Relaxed structures from a DFT study of these cases:
- a top Hf atom (originally bonded to 4 O and 3 Cl) carrying 2 NH3 on chlorinated monoclinic HfO2(-111), with 9.2 Cl per nm²
- the reaction Hf(NH3)* + NH3(g) → Hf(NH3)2* at a top Hf atom (originally bonded to 4 O and 3 Cl) on chlorinated monoclinic HfO2(-111), with 9.2 Cl per nm²
- the reaction Hf(NH3)2* + 4 Cl* → Hf vacancy + HfCl4(NH3)2(g) at a top Hf atom (originally bonded to 4 O and 3 Cl) on chlorinated monoclinic HfO2(-111), with 9.2 Cl per nm²
- the reaction Hf* + 4 Cl* → Hf vacancy + HfCl4(g) at a top Hf atom (originally bonded to 4 O and 3 Cl) on chlorinated monoclinic HfO2(-111), with 9.2 Cl per nm²
- the reaction Hf* + 4 Cl* + 2 NH3(g) → Hf vacancy + HfCl4(NH3)2(g) at a top Hf atom (originally bonded to 4 O and 3 Cl) on chlorinated monoclinic HfO2(-111), with 9.2 Cl per nm²
- a top Hf atom (originally bonded to 4 O and 3 Cl) carrying 1 NH3 on chlorinated monoclinic HfO2(-111), with 9.2 Cl per nm²

They can include metastable forms and reference structures, such as a clean host or a free molecule. Learned potentials proposed many of the starting structures, and made any amorphous part.

A slab (24 Cl, 6 H, 36 Hf, 2 N and 60 O atoms), relaxed in r2SCAN+rVV10 with the first 42 atoms held:
128
Lattice="11.8704 0 0 -4.9449 11.0328 0 0 0 30" pbc="T T F"
Cl 4.511 2.11 6
Cl -1.092 5.788 6.001
Cl 5.171 9.465 6
Cl -0.351 2.509 6.469
Cl 5.913 6.187 6.468
Cl 0.31 9.863 6.469
Cl 7.944 3.608 6.684
Cl 2.34 7.286 6.684
Cl -3.265 10.963 6.684
Cl 7.888 0.628 6.99
Cl 2.283 4.305 6.99
Cl -3.322 7.982 6.99
O 10.39 0.469 8.192
Hf 9.594 2.335 8.177
O 4.785 4.146 8.191
Hf 3.989 6.012 8.177
O -0.821 7.824 8.192
Hf -1.616 9.69 8.177
Hf 3.752 2.41 8.281
Hf -1.853 6.087 8.281
Hf 4.413 9.765 8.281
O 4.139 0.48 8.472
O -1.466 4.158 8.473
O 4.799 7.835 8.473
Hf 6.124 0.074 8.667
Hf 0.519 3.752 8.666
Hf 6.784 7.429 8.666
O 1.78 2.051 8.759
O 8.045 5.729 8.76
O 2.44 9.406 8.759
Hf 0.452 0.42 8.874
Hf 6.717 4.098 8.874
Hf 1.112 7.775 8.874
O 5.896 2.092 9.122
O 0.29 5.77 9.121
O 6.556 9.447 9.121
O -0.585 2.196 9.509
O 5.681 5.873 9.509
O 0.076 9.551 9.509
O 8.383 2.891 9.671
O 2.777 6.569 9.671
O -2.828 10.246 9.671
O -1.834 6.591 10.343
O 3.733 2.917 10.355
O 4.442 10.248 10.401
O 6.617 0.162 10.714
O 0.974 3.863 10.748
O 7.282 7.548 10.738
O 0.237 0.319 10.999
O 6.499 3.945 10.964
O 0.888 7.665 10.972
Hf 5.44 2.005 11.218
Hf -0.145 5.709 11.255
Hf 6.121 9.36 11.296
O 4.2 0.413 11.498
O -1.432 4.089 11.579
O 4.933 7.721 11.608
Hf 0.401 9.654 11.636
Hf -0.289 2.333 11.666
Hf 8.485 3.446 11.736
O 4.012 5.373 11.704
Hf 5.943 5.88 11.658
Hf 2.909 7.174 11.703
Hf -2.691 10.859 11.679
O -1.547 9.08 11.8
Hf 8.387 0.065 11.933
O 9.668 1.696 11.919
Hf 2.768 3.815 11.932
Hf -2.797 7.477 11.861
O 8.054 5.524 12.284
O 2.445 9.189 12.295
O 1.735 1.88 12.37
O 7.2 1.877 12.448
O 1.595 5.656 12.471
O -3.962 9.326 12.521
O 4.47 2.867 12.761
O -1.089 6.602 12.794
O 5.175 10.225 12.906
O 5.898 5.055 13.64
O 0.556 10.182 13.639
O -0.14 2.84 13.786
O 3.287 7.303 13.755
O -2.385 10.973 13.792
O -3.202 7.347 13.925
O 8.469 3.494 13.951
O 3.099 11.017 14.035
O 2.706 4.071 14.052
Hf 7.819 5.484 14.362
O 0.807 7.485 14.379
Hf 1.467 1.646 14.476
Hf 2.209 9.005 14.49
Hf 7.636 1.801 14.726
Hf 4.614 3.425 14.656
Hf -1.122 7.049 14.749
Hf -3.466 9.31 14.686
O -4.711 11.022 14.703
O 5.665 1.649 14.835
Hf 2.209 5.974 14.753
Cl 6.092 8.009 14.85
O -1.483 8.996 14.829
O -2.072 5.226 14.896
Hf 5.144 10.65 14.894
Hf 4.267 0.008 15.006
O 9.707 1.553 15.231
O 3.321 1.876 15.215
Hf -1.371 3.411 15.378
O 3.727 9.533 15.8
O 2.665 7.386 16.18
Cl 6.701 4.26 16.263
Cl 0.266 5.524 16.37
Cl 3.612 4.724 16.617
Cl 0.745 9.752 16.616
Cl 0.613 2.433 16.667
Cl -3.101 7.352 16.703
Cl -2.572 10.661 16.803
Cl 7.453 1.386 17.143
Hf 3.926 8.24 17.387
H 6.611 7.182 17.457
Cl 5.918 10.043 17.452
Cl 9.699 3.714 17.613
H 5.523 5.984 17.766
N 5.726 6.97 17.922
H 3.048 10.772 18.216
N 3.112 9.87 18.708
H 5.887 7.066 18.921
H 2.189 9.64 19.064
Cl 3.059 7.015 19.31
H 3.716 9.996 19.514

A slab (24 Cl, 6 H, 36 Hf, 2 N and 60 O atoms), relaxed in r2SCAN+rVV10 with the first 42 atoms held:
128
Lattice="11.8704 0 0 -4.9449 11.0328 0 0 0 30" pbc="T T F"
Cl 4.511 2.11 6
Cl -1.092 5.788 6.001
Cl 5.171 9.465 6
Cl -0.351 2.509 6.469
Cl 5.913 6.187 6.468
Cl 0.31 9.863 6.469
Cl 7.944 3.608 6.684
Cl 2.34 7.286 6.684
Cl -3.265 10.963 6.684
Cl 7.888 0.628 6.99
Cl 2.283 4.305 6.99
Cl -3.322 7.982 6.99
O 10.39 0.469 8.192
Hf 9.594 2.335 8.177
O 4.785 4.146 8.191
Hf 3.989 6.012 8.177
O -0.821 7.824 8.192
Hf -1.616 9.69 8.177
Hf 3.752 2.41 8.281
Hf -1.853 6.087 8.281
Hf 4.413 9.765 8.281
O 4.139 0.48 8.472
O -1.466 4.158 8.473
O 4.799 7.835 8.473
Hf 6.124 0.074 8.667
Hf 0.519 3.752 8.666
Hf 6.784 7.429 8.666
O 1.78 2.051 8.759
O 8.045 5.729 8.76
O 2.44 9.406 8.759
Hf 0.452 0.42 8.874
Hf 6.717 4.098 8.874
Hf 1.112 7.775 8.874
O 5.896 2.092 9.122
O 0.29 5.77 9.121
O 6.556 9.447 9.121
O -0.585 2.196 9.509
O 5.681 5.873 9.509
O 0.076 9.551 9.509
O 8.383 2.891 9.671
O 2.777 6.569 9.671
O -2.828 10.246 9.671
O 3.739 2.909 10.397
O -1.81 6.579 10.351
O 4.441 10.242 10.379
O 6.604 0.188 10.72
O 7.281 7.54 10.743
O 1 3.866 10.758
O 0.218 0.304 10.992
O 6.504 3.954 10.98
O 0.902 7.647 10.973
Hf 5.412 2.025 11.255
Hf -0.139 5.717 11.258
Hf 6.112 9.364 11.325
O 4.18 0.436 11.502
Hf -0.3 2.317 11.649
O -1.407 4.098 11.562
O 4.918 7.717 11.602
Hf 0.39 9.668 11.602
Hf 8.51 3.494 11.706
Hf 5.988 5.902 11.685
Hf 2.943 7.154 11.694
Hf -2.707 10.839 11.681
O 4.017 5.35 11.76
O -1.543 9.084 11.767
Hf 8.433 0.05 11.914
O 9.639 1.713 11.879
Hf -2.783 7.478 11.86
Hf 2.788 3.766 11.974
O 8.154 5.535 12.237
O 2.434 9.178 12.24
O 1.707 1.844 12.353
O 7.178 1.887 12.455
O 1.611 5.612 12.528
O -3.966 9.296 12.493
O -0.979 6.672 12.825
O 4.525 2.917 12.915
O 5.128 10.211 12.898
O 6.033 5.358 13.632
O 0.477 10.178 13.603
O -0.294 2.69 13.767
O 3.216 7.267 13.785
O -2.429 10.896 13.785
O 8.446 3.536 13.882
O -3.143 7.344 13.904
O 3.026 11.016 14.001
O 2.457 3.826 14.098
Hf 1.34 1.554 14.437
Hf 7.873 5.522 14.37
Hf 2.183 9.052 14.358
Hf 7.487 1.848 14.488
Hf 2.189 5.811 14.601
O 0.904 7.477 14.702
Hf -3.509 9.288 14.688
O -4.803 10.974 14.656
O -1.93 5.137 14.837
Hf -1.083 7.007 14.815
Hf 4.332 3.296 14.94
Cl 6.169 8.123 14.949
O -1.466 8.949 14.919
O 5.621 1.588 15.053
Hf 4.997 10.555 15.063
Hf -0.721 10.93 15.061
O 3.201 1.702 15.215
O 9.356 1.546 15.338
Hf 10.383 3.281 15.379
O 3.648 9.209 15.611
O 3.719 5.208 15.872
Cl 6.698 4.063 16.193
Cl 0.447 5.476 16.471
Cl 0.523 2.375 16.628
Cl -3.044 7.077 16.633
Cl 0.946 9.983 16.65
Cl -2.689 10.529 16.833
H 3.375 8.047 16.965
Cl 5.637 10.586 17.391
Cl 4.056 2.897 17.611
Cl 9.6 3.664 17.629
H 2.006 7.323 17.592
N 3.017 7.398 17.689
Hf 4.168 5.416 17.873
Cl 5.882 7.02 18.107
H 3.167 7.882 18.571
H 6.509 4.216 19.052
N 5.625 4.492 19.475
Cl 2.588 5.213 19.632
H 5.233 3.674 19.931
H 5.848 5.183 20.185

A slab (24 Cl, 6 H, 36 Hf, 2 N and 60 O atoms), relaxed in r2SCAN+rVV10 with the first 42 atoms held:
128
Lattice="11.8704 0 0 -4.9449 11.0328 0 0 0 30" pbc="T T F"
Cl 4.511 2.11 6
Cl -1.092 5.788 6.001
Cl 5.171 9.465 6
Cl -0.351 2.509 6.469
Cl 5.913 6.187 6.468
Cl 0.31 9.863 6.469
Cl 7.944 3.608 6.684
Cl 2.34 7.286 6.684
Cl -3.265 10.963 6.684
Cl 7.888 0.628 6.99
Cl 2.283 4.305 6.99
Cl -3.322 7.982 6.99
O 10.39 0.469 8.192
Hf 9.594 2.335 8.177
O 4.785 4.146 8.191
Hf 3.989 6.012 8.177
O -0.821 7.824 8.192
Hf -1.616 9.69 8.177
Hf 3.752 2.41 8.281
Hf -1.853 6.087 8.281
Hf 4.413 9.765 8.281
O 4.139 0.48 8.472
O -1.466 4.158 8.473
O 4.799 7.835 8.473
Hf 6.124 0.074 8.667
Hf 0.519 3.752 8.666
Hf 6.784 7.429 8.666
O 1.78 2.051 8.759
O 8.045 5.729 8.76
O 2.44 9.406 8.759
Hf 0.452 0.42 8.874
Hf 6.717 4.098 8.874
Hf 1.112 7.775 8.874
O 5.896 2.092 9.122
O 0.29 5.77 9.121
O 6.556 9.447 9.121
O -0.585 2.196 9.509
O 5.681 5.873 9.509
O 0.076 9.551 9.509
O 8.383 2.891 9.671
O 2.777 6.569 9.671
O -2.828 10.246 9.671
O 3.763 2.918 10.355
O -1.875 6.581 10.416
O 4.447 10.284 10.387
O 6.619 0.186 10.729
O 0.99 3.859 10.728
O 7.288 7.542 10.763
O 0.234 0.279 10.995
O 6.495 3.983 10.963
O 0.884 7.646 10.997
Hf 5.468 2.006 11.231
Hf -0.185 5.702 11.265
Hf 6.106 9.383 11.283
O 4.852 7.763 11.418
O 4.213 0.407 11.505
O -1.412 4.087 11.545
Hf -0.274 2.297 11.641
Hf 5.967 5.973 11.56
Hf 8.511 3.462 11.723
Hf 2.913 7.194 11.717
Hf 0.401 9.648 11.651
Hf -2.675 10.819 11.686
O 9.674 1.689 11.848
O 4.054 5.377 11.833
O -1.553 9.038 11.811
Hf 8.386 0.097 11.944
Hf 2.787 3.769 11.909
Hf -2.797 7.44 12.021
O 1.781 1.824 12.279
O 2.471 9.209 12.266
O 7.223 1.964 12.447
O 7.948 5.492 12.383
O 1.576 5.567 12.471
O -3.959 9.274 12.56
O 4.522 2.904 12.783
O -1.083 6.571 12.909
O 5.169 10.192 12.897
O 0.495 9.991 13.648
O -0.186 2.696 13.677
O 3.035 7.235 13.762
O -2.311 10.954 13.803
O 8.845 3.508 13.885
O 8.033 0.086 14.021
O 2.537 3.719 14.029
Cl 5.771 6.708 14.004
O -3.236 7.338 14.174
Hf 1.53 1.663 14.409
Hf 7.835 5.339 14.498
Hf 1.932 5.685 14.544
Hf 2.257 9.019 14.476
O 0.246 0.078 14.586
O 5.641 1.382 14.744
Hf 7.601 1.977 14.726
Hf 4.538 3.13 14.742
O 6.463 3.842 14.687
Hf -3.44 9.366 14.678
Hf 5.093 10.688 14.859
O 0.121 5.053 15.031
Hf -1.055 6.906 14.957
O 0.933 7.453 15.035
O -1.476 8.901 14.991
Hf -0.634 10.871 15.134
Hf -1.273 3.498 15.225
O 9.636 1.585 15.391
O 3.321 1.695 15.437
O -2.274 5.282 15.377
O 3.873 9.293 15.529
Cl 3.71 5.114 16.278
Cl 6.565 8.921 16.277
Cl 0.651 2.477 16.6
Cl 1.074 9.974 16.685
Cl -2.549 10.517 16.936
Cl 7.192 5.794 16.993
Cl 7.197 2.17 17.145
Cl -1.255 7.052 17.542
Cl 10.092 3.876 17.829
H 7.709 8.376 18.535
Hf 8.771 5.778 18.999
H -2.612 8.638 18.967
N -3.43 8.072 19.176
H 7.707 3.175 19.261
N 8.249 3.719 19.936
H 9.075 3.169 20.149
H 8.112 8.285 20.113
Cl 6.659 6.084 20.196
H 7.691 3.835 20.776
Cl -1.607 6 20.802

A slab (24 Cl, 6 H, 36 Hf, 2 N and 60 O atoms), relaxed in r2SCAN+rVV10 with the first 42 atoms held:
128
Lattice="11.8704 0 0 -4.9449 11.0328 0 0 0 30" pbc="T T F"
Cl 4.511 2.11 6
Cl -1.092 5.788 6.001
Cl 5.171 9.465 6
Cl -0.351 2.509 6.469
Cl 5.913 6.187 6.468
Cl 0.31 9.863 6.469
Cl 7.944 3.608 6.684
Cl 2.34 7.286 6.684
Cl -3.265 10.963 6.684
Cl 7.888 0.628 6.99
Cl 2.283 4.305 6.99
Cl -3.322 7.982 6.99
O 10.39 0.469 8.192
Hf 9.594 2.335 8.177
O 4.785 4.146 8.191
Hf 3.989 6.012 8.177
O -0.821 7.824 8.192
Hf -1.616 9.69 8.177
Hf 3.752 2.41 8.281
Hf -1.853 6.087 8.281
Hf 4.413 9.765 8.281
O 4.139 0.48 8.472
O -1.466 4.158 8.473
O 4.799 7.835 8.473
Hf 6.124 0.074 8.667
Hf 0.519 3.752 8.666
Hf 6.784 7.429 8.666
O 1.78 2.051 8.759
O 8.045 5.729 8.76
O 2.44 9.406 8.759
Hf 0.452 0.42 8.874
Hf 6.717 4.098 8.874
Hf 1.112 7.775 8.874
O 5.896 2.092 9.122
O 0.29 5.77 9.121
O 6.556 9.447 9.121
O -0.585 2.196 9.509
O 5.681 5.873 9.509
O 0.076 9.551 9.509
O 8.383 2.891 9.671
O 2.777 6.569 9.671
O -2.828 10.246 9.671
O 3.767 2.923 10.358
O -1.875 6.589 10.422
O 4.449 10.291 10.386
O 6.619 0.194 10.732
O 0.995 3.854 10.726
O 7.291 7.549 10.759
O 0.236 0.271 10.994
O 6.493 3.985 10.965
O 0.88 7.649 10.997
Hf 5.466 2.006 11.231
Hf -0.185 5.704 11.266
Hf 6.107 9.374 11.277
O 4.847 7.764 11.391
O 4.206 0.401 11.483
O -1.415 4.09 11.521
Hf -0.274 2.286 11.608
Hf 5.977 5.975 11.572
Hf 8.502 3.497 11.726
Hf 2.916 7.2 11.714
Hf 0.394 9.651 11.656
Hf -2.671 10.806 11.694
O -1.552 9.028 11.836
Hf 8.387 0.107 11.941
O 9.671 1.705 11.863
Hf 2.788 3.767 11.911
O 4.065 5.368 11.861
Hf -2.808 7.416 12.037
O 1.785 1.81 12.286
O 2.457 9.217 12.265
O 7.939 5.516 12.401
O 7.222 1.978 12.453
O 1.585 5.574 12.451
O -3.956 9.259 12.583
O 4.497 2.847 12.802
O -1.096 6.547 12.923
O 5.168 10.188 12.884
O -0.146 2.741 13.615
O 0.486 10.058 13.656
O 3.045 7.249 13.752
O -2.293 10.961 13.819
O 8.85 3.574 13.869
O 8.021 0.092 14.015
O 2.525 3.73 14.028
Cl 5.811 6.803 13.965
O -3.19 7.323 14.226
Hf 1.541 1.679 14.406
Hf 1.928 5.713 14.52
Hf 2.254 9.042 14.469
O 0.264 0.109 14.568
O 6.443 3.863 14.586
Hf 7.815 5.376 14.63
Hf 7.618 2.004 14.696
Hf -3.424 9.378 14.693
Hf 4.533 3.163 14.75
Hf 5.111 10.67 14.836
O 5.67 1.439 14.922
O 0.103 5.066 14.949
Hf -1.067 6.892 14.976
O 0.916 7.475 14.968
Hf -1.278 3.492 15.074
O -1.469 8.906 15.056
Hf -0.625 10.89 15.172
O 9.699 1.584 15.252
O 3.3 1.72 15.448
O 3.874 9.289 15.511
O -2.269 5.244 15.569
Cl 3.693 5.141 16.255
Cl 6.572 8.999 16.283
Cl 0.453 2.569 16.65
Cl 1.123 10.012 16.691
Cl 7 5.878 16.894
Cl -2.553 10.564 16.957
Cl 7.686 2.527 17.083
Cl -0.718 7.047 17.563
H 8.764 5.09 18.205
H 7.968 7.349 18.434
H -3.003 8.708 18.562
H -1.768 4.296 18.724
N 9.362 4.927 19.019
N -3.323 7.889 19.08
H 8.8 4.409 19.69
H 7.937 8.227 19.819
Hf -1.491 6.791 20.005
Cl 0.324 5.357 20.441
Cl -0.657 8.925 20.509
Cl -2.852 6.378 21.87

A slab (24 Cl, 6 H, 36 Hf, 2 N and 60 O atoms), relaxed in r2SCAN+rVV10 with the first 42 atoms held:
128
Lattice="11.8704 0 0 -4.9449 11.0328 0 0 0 30" pbc="T T F"
Cl 4.511 2.11 6
Cl -1.092 5.788 6.001
Cl 5.171 9.465 6
Cl -0.351 2.509 6.469
Cl 5.913 6.187 6.468
Cl 0.31 9.863 6.469
Cl 7.944 3.608 6.684
Cl 2.34 7.286 6.684
Cl -3.265 10.963 6.684
Cl 7.888 0.628 6.99
Cl 2.283 4.305 6.99
Cl -3.322 7.982 6.99
O 10.39 0.469 8.192
Hf 9.594 2.335 8.177
O 4.785 4.146 8.191
Hf 3.989 6.012 8.177
O -0.821 7.824 8.192
Hf -1.616 9.69 8.177
Hf 3.752 2.41 8.281
Hf -1.853 6.087 8.281
Hf 4.413 9.765 8.281
O 4.139 0.48 8.472
O -1.466 4.158 8.473
O 4.799 7.835 8.473
Hf 6.124 0.074 8.667
Hf 0.519 3.752 8.666
Hf 6.784 7.429 8.666
O 1.78 2.051 8.759
O 8.045 5.729 8.76
O 2.44 9.406 8.759
Hf 0.452 0.42 8.874
Hf 6.717 4.098 8.874
Hf 1.112 7.775 8.874
O 5.896 2.092 9.122
O 0.29 5.77 9.121
O 6.556 9.447 9.121
O -0.585 2.196 9.509
O 5.681 5.873 9.509
O 0.076 9.551 9.509
O 8.383 2.891 9.671
O 2.777 6.569 9.671
O -2.828 10.246 9.671
O 3.768 2.912 10.348
O -1.873 6.599 10.416
O 4.447 10.294 10.419
O 6.63 0.182 10.735
O 0.994 3.862 10.725
O 7.283 7.558 10.762
O 0.229 0.268 10.997
O 6.49 3.969 10.971
O 0.891 7.659 10.992
Hf 5.479 1.995 11.225
Hf -0.203 5.716 11.279
Hf 6.102 9.376 11.313
O 4.846 7.766 11.393
O 4.214 0.402 11.5
O -1.423 4.087 11.503
Hf -0.272 2.287 11.6
Hf 5.99 5.971 11.56
Hf 8.505 3.492 11.732
Hf 2.922 7.202 11.703
Hf 0.396 9.65 11.652
Hf -2.673 10.811 11.681
O 4.055 5.375 11.843
O -1.551 9.041 11.834
O 9.681 1.692 11.881
Hf 2.788 3.769 11.889
Hf 8.413 0.077 11.992
Hf -2.793 7.408 12.051
O 1.781 1.812 12.275
O 2.452 9.218 12.29
O 7.944 5.527 12.362
O 1.594 5.6 12.445
O 7.238 1.928 12.463
O -3.957 9.269 12.581
O 4.491 2.856 12.771
O -1.088 6.558 12.923
O 5.153 10.141 12.969
O -0.112 2.794 13.587
O 0.504 10.015 13.674
O 8.824 3.6 13.841
O 3.051 7.296 13.771
O -2.34 10.988 13.804
Cl 5.772 6.727 13.94
O 2.525 3.739 14.01
O 8.038 0.003 14.146
O -3.204 7.332 14.229
Hf 1.519 1.695 14.406
Hf 1.929 5.718 14.487
Hf 2.221 9.039 14.484
O 0.208 0.114 14.62
O 6.434 3.843 14.551
Hf 7.809 5.379 14.638
Hf 7.599 2.018 14.67
Hf 4.535 3.155 14.712
Hf -3.429 9.377 14.669
O 5.636 1.418 14.806
Hf -1.268 3.542 15.033
O 0.127 5.117 14.961
O -1.474 8.949 14.983
Hf 5.11 10.735 14.981
O 9.707 1.656 15.073
Hf -1.073 6.929 15.09
O 0.951 7.513 15.058
Hf -0.672 10.914 15.136
O 3.282 1.736 15.447
O -2.249 5.245 15.495
O 3.766 9.201 15.878
Cl 6.522 8.725 16.126
Cl 3.7 5.14 16.215
Cl 0.466 2.626 16.609
Cl 1.011 10.186 16.746
Cl 7.108 5.759 16.882
Cl -2.682 10.539 16.896
Cl 7.59 2.439 17.029
H 1.43 7.903 17.358
Cl 10.069 0.232 17.512
Cl -1.051 7.129 17.508
H 2.444 6.679 17.779
N 2.245 7.664 17.922
Hf 4.243 8.898 17.901
Cl 4.749 6.766 18.915
H 1.928 7.734 18.885
H 6.812 9.952 18.898
H 6.85 8.307 19.004
N 6.263 9.129 19.124
Cl 3.132 9.946 19.7
H 6.02 9.172 20.11

A molecule (4 Cl, 6 H, 1 Hf and 2 N atoms), relaxed in r2SCAN+rVV10:
13
pbc="F F F"
Hf 0.568 -0.085 0.879
Cl 1.019 1.556 2.507
Cl 1.709 -1.981 1.679
Cl 2.168 0.612 -0.784
Cl -1.658 -0.676 1.591
N -0.658 1.614 -0.255
H -1.625 1.658 0.05
H -0.634 1.569 -1.268
H -0.209 2.487 0.004
N -0.099 -1.503 -0.909
H 0.697 -1.72 -1.5
H -0.846 -1.164 -1.505
H -0.431 -2.367 -0.49

A molecule (4 Cl, 6 H, 1 Hf and 2 N atoms), relaxed in r2SCAN+rVV10:
13
pbc="F F F"
Hf -0.002 0.019 -0.019
Cl 1.554 -0.818 1.611
Cl -1.63 -1.606 0.67
Cl -1.658 1.174 -1.317
Cl 1.74 1.327 -1.032
N 0.497 -1.558 -1.636
H 1.168 -1.211 -2.314
H -0.345 -1.84 -2.128
H 0.884 -2.39 -1.202
N -0.502 1.549 1.642
H -0.734 1.069 2.506
H -1.279 2.151 1.388
H 0.307 2.134 1.831
